Relaxed structures: amorphous Sn42Ga31In27 oxide

A learned potential made each cell by melting and quenching, and DFT then relaxed it at 0 K.

A cell of the glass, with its volume free (Ga12In10O65Sn16), relaxed in r2SCAN+rVV10:
103
Lattice="10.835 0 0 0 10.835 0 0 0 10.835" pbc="T T T"
O 0.121 1.571 0.21
Sn 4.437 8.24 0.167
O 2.461 7.418 0.282
O 8.86 10.038 0.411
Ga 5.083 5.031 0.561
Ga 1.902 5.511 0.599
O 1.013 9.906 0.643
O 0.365 4.417 0.652
O 5.808 9.74 0.663
O 3.92 1.55 0.987
Ga 10.338 0.018 1.104
O 3.333 4.401 1.076
Sn 8.925 7.988 1.052
Ga 7.252 2.7 1.309
O 5.326 6.883 1.555
O 5.887 3.828 1.679
O 3.492 9.291 1.695
Sn 10.749 2.89 1.873
O 6.78 1.059 2.034
O 8.799 3.521 1.967
Sn 1.636 8.516 1.997
In 4.822 0.03 2.174
O 8.198 6.315 2.18
Ga 3.332 2.929 2.404
O 1.779 6.509 2.401
O 10.379 8.361 2.414
O 7.677 8.863 2.451
O 9.688 0.952 2.555
O 1.612 2.13 2.575
Ga 6.668 7.296 2.729
Sn 7.896 0.036 3.303
O 0.037 4.458 3.378
O 1.074 9.935 3.407
Sn 8.857 4.902 3.536
O 3.933 1.382 3.644
O 5.925 10.232 3.887
O 3.186 4.17 3.963
Sn 1.621 5.527 4.109
Ga 10.429 9.025 4.21
In 2.094 0.554 4.377
O 7.016 4.803 4.426
O 3.477 9.249 4.455
O 6.286 7.348 4.568
O 8.978 10.035 4.732
O 0.712 7.561 4.806
O 7.305 1.352 4.891
O 9.061 3.289 4.86
O 3.176 6.447 5.137
O 9.12 6.411 5.058
Sn 5.281 8.892 5.237
In 5.224 1.163 5.324
O 1.607 2.111 5.585
O 5.406 3.185 5.739
Ga 7.359 3.167 5.736
Sn 4.27 4.794 5.691
Sn 2.39 8.247 5.862
In 10.697 3.081 5.967
O 0.685 5.17 5.953
Sn 7.329 6.136 5.973
O 1.472 10.021 6.09
Ga 10.498 6.872 6.347
In 8.061 0.23 6.632
O 6.078 10.2 6.569
O 9.911 8.757 6.658
O 3.837 0.68 6.846
O 5.5 5.913 6.901
O 4.13 8.465 6.899
O 9.956 1.023 7.048
O 7.838 4.499 7.051
O 3.135 4.231 7.209
O 7.263 2.067 7.414
O 1.56 7.199 7.401
O 7.389 7.605 7.379
Ga 0.218 10.287 7.394
In 2.496 2.164 7.501
Ga 1.622 5.157 7.73
O 0.657 3.441 7.898
O 9.838 6.493 8.087
Sn 4.547 10.062 8.122
O 1.195 0.665 8.525
Sn 8.993 8.344 8.505
O 8.088 10.208 8.583
Sn 7.311 3.479 8.846
Sn 6.248 6.74 8.85
In 10.444 1.951 9.002
O 10.724 9.302 9.006
O 5.506 8.606 9.201
O 5.42 0.594 9.347
In 1.317 7.89 9.441
O 2.953 2.193 9.515
O 9.221 3.472 9.471
O 1.402 5.67 9.505
O 3.103 9.562 9.54
O 7.465 5.36 9.65
O 5.48 3.67 9.745
In 9.975 5.325 9.89
O 4.682 6.307 10.036
O 7.827 7.883 10.131
Ga 4.642 2.13 10.163
Sn 7.126 10.664 10.299
In 2.17 0.489 10.453
O 7.472 1.86 10.457
O 10.4 7.161 10.804

A cell of the glass, with its volume free (Ga12In10O65Sn16), relaxed in r2SCAN+rVV10:
103
Lattice="10.8077 0 0 0 10.8077 0 0 0 10.8077" pbc="T T T"
O 5.656 2.734 0.064
O 3.798 5.287 0.101
Ga 8.482 7.171 0.118
O 1.963 9.587 0.09
O 5.21 0.086 0.413
O 9.995 8.483 0.517
O 8.339 0.693 0.617
O 10.543 3.118 0.623
In 3.676 2.65 0.879
Sn 6.538 1.32 1.323
O 9.442 5.884 1.283
O 1.255 6.432 1.277
O 6.947 7.677 1.355
Sn 5.381 9.084 1.357
O 10.772 0.451 1.454
Ga 1.642 10.326 1.725
O 2.395 1.214 1.851
O 2.257 3.806 1.882
Sn 8.645 4.134 1.898
Sn 3.062 5.716 1.914
Sn 9.188 10.079 1.917
O 4.441 7.351 2.093
Sn 0.745 2.393 2.253
O 6.935 10.231 2.349
Ga 10.78 7.313 2.383
O 7.246 2.824 2.509
O 3.839 9.738 2.647
O 4.985 1.753 2.671
O 5.011 4.739 2.671
Sn 6.086 6.443 2.76
O 1.095 8.894 2.777
O 9.149 8.297 2.867
O 10.055 3.493 3.129
O 7.744 5.491 3.226
Ga 4.322 0.353 3.728
O 9.113 0.154 3.79
Ga 5.657 3.254 3.758
O 2.757 6.333 3.797
O 0.812 1.383 3.984
O 10.442 6.339 3.981
In 2.678 8.431 4.05
Ga 8.686 6.934 4.272
O 6.57 7.756 4.32
In 7.53 9.847 4.534
O 4.037 3.127 4.751
O 1.498 3.902 4.815
O 5.647 10.621 4.904
O 3.065 0.33 5.023
Ga 10.182 1.034 5.097
In 10.312 4.423 5.052
Sn 2.316 2.122 5.26
O 6.767 3.311 5.284
In 3.223 5.011 5.36
O 5.311 5.667 5.526
O 8.737 8.369 5.527
O 1.242 8.316 5.629
O 9.3 2.519 5.716
O 8.548 5.6 5.71
O 3.906 8.407 5.748
Ga 10.411 8.776 6.117
Sn 5.617 7.546 6.175
Ga 6.863 4.903 6.263
O 7.582 0.132 6.483
O 10.186 10.566 6.521
O 0.867 1.733 6.589
Sn 7.719 2.172 6.846
Ga 5.525 10.775 6.761
O 2.788 3.138 7.142
O 2.511 5.867 7.079
O 10.603 4.649 7.155
O 5.791 1.808 7.313
In 2.462 8.005 7.28
O 6.989 6.625 7.463
O 6.127 9.083 7.464
In 9.238 6.189 7.659
Ga 0.975 3.421 7.846
O 4.03 0.193 7.873
Ga 0.536 0.447 7.915
O 7.517 4.005 7.855
O 10.039 8.222 7.906
O 4.433 7.065 8.156
In 8.432 9.953 8.194
Sn 4.131 2.262 8.28
O 1.682 9.797 8.29
O 8.231 1.366 8.684
O 4.782 4.179 8.679
O 0.269 2.045 8.949
Sn 3.164 5.622 9.014
Sn 6.076 7.641 9.142
O 1.749 7.248 9.218
O 1.627 4.358 9.391
O 10.167 10.509 9.374
O 9.594 6.227 9.647
Sn 6.579 4.129 9.691
O 7.746 8.581 9.694
Sn 0.476 8.753 9.713
In 3.545 10.339 9.784
O 3.165 1.686 9.908
Sn 9.541 1.756 10.18
O 6.791 6.026 10.214
O 4.721 8.572 10.312
O 8.226 3.503 10.712
In 0.248 5.178 10.704

A cell of the glass, with its volume free (Ga12In10O63Sn15), relaxed in r2SCAN+rVV10:
100
Lattice="10.7718 0 0 0 10.7718 0 0 0 10.7718" pbc="T T T"
In 9.617 3.549 0.008
Ga 5.833 3.583 0.058
O 2.09 2.185 0.237
Sn 6.113 8.863 0.167
O 6.926 7.042 0.325
O 1.467 7.067 0.275
O 4.472 10.014 0.324
O 4.001 4.303 0.513
In 8.2 0.91 0.588
Sn 3.724 1.043 0.625
O 8.688 5.266 0.692
Sn 2.833 8.571 0.65
Ga 10.541 6.371 0.822
O 2.064 10.442 0.758
Ga 0.612 0.769 0.947
O 0.468 4.579 1.023
O 4.595 7.622 1.018
O 9.851 10.441 1.201
O 6.243 4.133 1.839
O 7.311 9.281 1.864
O 9.364 2.715 1.981
In 7.39 6.089 2.159
O 7.08 1.301 2.326
Ga 4.269 3.905 2.337
Ga 0.472 3.363 2.423
O 9.632 7.108 2.374
O 4.098 1.791 2.482
Sn 9.277 9.089 2.501
O 2.555 8.199 2.632
O 0.921 1.542 2.67
O 2.479 3.633 3.06
Sn 7.73 3.016 3.223
In 4.541 7.62 3.161
O 5.128 9.618 3.45
Ga 6.72 10.567 3.355
O 4.205 5.469 3.49
O 0.083 9.394 3.743
O 8.119 4.953 3.77
Sn 2.595 1.675 3.886
O 0.052 4.126 4.01
O 6.398 6.872 3.954
O 8.422 10.084 4.053
O 5.888 3.317 4.258
In 9.906 5.976 4.449
Sn 1.792 8.553 4.452
O 2.612 10.523 4.46
O 1.156 6.614 4.563
In 2.314 4.947 4.684
O 6.16 0.572 4.986
O 8.505 2.39 4.98
Sn 5.645 5.186 5.002
O 9.053 7.738 5.153
O 3.66 8.088 5.229
Sn 4.488 10.161 5.314
O 1.61 2.751 5.426
Sn 9.831 9.829 5.508
O 3.926 1.662 5.614
Sn 10.295 2.897 5.653
Ga 5.772 2.153 5.836
O 3.892 4.709 6.038
O 10.483 0.82 6.207
O 0.81 8.996 6.21
O 10.003 4.864 6.27
Sn 7.46 7.726 6.294
O 6.063 9.145 6.393
O 5.962 6.412 6.622
O 6.162 3.788 6.807
O 8.54 9.428 7.087
In 2.649 2.254 7.19
O 3.758 9.946 7.188
O 5.998 1.308 7.613
In 4.493 7.976 7.588
O 0.141 2.944 7.67
Ga 4.716 4.745 7.852
In 1.845 9.652 7.914
Ga 10.691 4.919 7.99
O 8.357 7.056 7.996
O 0.485 6.815 8.061
Sn 6.979 10.406 8.077
O 8.505 1.187 8.168
In 7.353 2.923 8.345
O 1.73 0.884 8.394
Sn 10.472 1.028 8.355
O 3.714 6.232 8.396
O 3.641 3.374 8.577
Ga 9.927 8.061 8.582
O 10.658 9.751 8.782
O 9.069 4.491 8.905
O 5.996 8.656 8.891
Ga 1.997 6.61 9.221
O 6.244 4.738 9.305
O 1.377 4.795 9.286
O 2.763 8.409 9.311
Sn 7.926 6.047 9.702
O 7.38 10.295 10.085
Ga 2.624 3.731 10.161
O 9.576 7.294 10.241
O 10.287 1.579 10.351
O 7.631 2.739 10.447
O 5.2 1.899 10.476

A cell of the glass, with its volume free (Ga12In10O65Sn16), relaxed in r2SCAN+rVV10:
103
Lattice="10.9357 0 0 0 10.9357 0 0 0 10.9357" pbc="T T T"
O 6.681 7.894 0.048
O 3.02 7.899 0.337
In 1.097 8.748 0.308
Sn 0.854 2.876 0.447
Sn 4.897 8.587 0.526
Ga 8.832 1.063 0.652
In 4.718 3.921 0.709
O 10.262 7.832 0.782
Sn 8.439 8.591 0.925
O 5.057 10.56 0.926
O 1.687 1.08 1.035
Ga 10.266 6.006 1.023
O 9.982 2.39 1.202
O 8.315 6.452 1.435
O 9.511 10.362 1.397
O 6.433 4.776 1.542
O 1.131 6.232 1.716
Ga 2.872 6.859 1.875
O 7.653 1.099 2.095
O 3.69 5.21 2.335
O 4.468 2.606 2.373
O 1.16 3.503 2.373
O 4.72 7.669 2.36
O 1.299 9.308 2.364
In 5.633 0.929 2.597
O 7.487 9.156 2.65
O 9.887 5.014 2.713
Sn 1.4 0.35 2.789
Sn 7.742 5.141 2.954
In 10.112 2.966 3.263
Sn 8.762 10.618 3.329
Sn 2.966 3.509 3.36
Ga 0.643 5.657 3.414
O 10.487 0.932 3.588
O 2.565 7.145 3.796
O 4.53 10.603 3.931
O 2.449 1.68 4.004
O 8.18 3.506 4.04
Sn 4.506 6.325 4.028
O 10.65 7.109 4.09
O 6.461 5.895 4.26
Sn 1.129 8.493 4.358
In 6.112 9.211 4.44
O 7.206 0.298 4.51
O 1.691 4.689 4.543
O 1.738 10.337 4.619
O 4.279 4.359 4.716
O 9.993 9.666 4.743
O 7.602 8.048 5.29
O 10.611 3.003 5.437
Sn 3.281 0.445 5.473
O 4.897 7.724 5.456
In 10.649 0.564 5.797
In 9.549 7.583 5.843
O 4.836 1.67 5.907
In 8.683 3.715 6.148
Ga 1.074 4.004 6.155
Ga 6.707 6.632 6.168
O 0.931 8.082 6.345
O 8.4 5.773 6.385
Sn 6.779 0.902 6.467
Sn 4.799 3.614 6.523
O 5.963 10.02 6.469
O 1.621 1.12 6.556
O 8.767 1.36 6.623
O 6.771 3.02 6.858
O 2.698 3.43 6.883
O 5.347 5.496 6.974
O 0.357 5.408 7.09
O 3.257 10.078 7.064
Sn 4.764 8.83 7.512
O 9.251 8.518 7.629
O 10.558 0.07 7.898
Sn 1.544 6.813 7.859
O 6.348 7.617 7.94
O 3.522 7.376 8.034
O 9.406 3.488 8.13
In 1.78 0.077 8.377
O 6.237 0.872 8.471
Ga 9.898 1.722 8.558
O 4.702 3.607 8.605
Ga 4.44 5.768 8.653
O 2.572 5.29 8.839
Ga 7.912 8.007 8.794
Sn 2.673 3.241 8.92
Ga 10.299 9.359 8.927
In 6.868 2.755 9.148
O 3.27 1.255 9.191
O 0.595 7.839 9.242
O 0.75 2.371 9.332
Ga 9.312 4.804 9.405
O 4.712 9.495 9.519
O 8.485 6.467 9.644
O 8.602 1.412 9.827
Sn 4.936 0.525 9.986
O 8.637 9.327 9.951
O 0.692 10.294 10.002
O 7.73 4.204 10.226
O 5.162 5.726 10.361
O 10.665 4.717 10.689
O 5.673 2.159 10.85
O 2.73 3.547 10.912
Ga 7.012 5.843 10.92
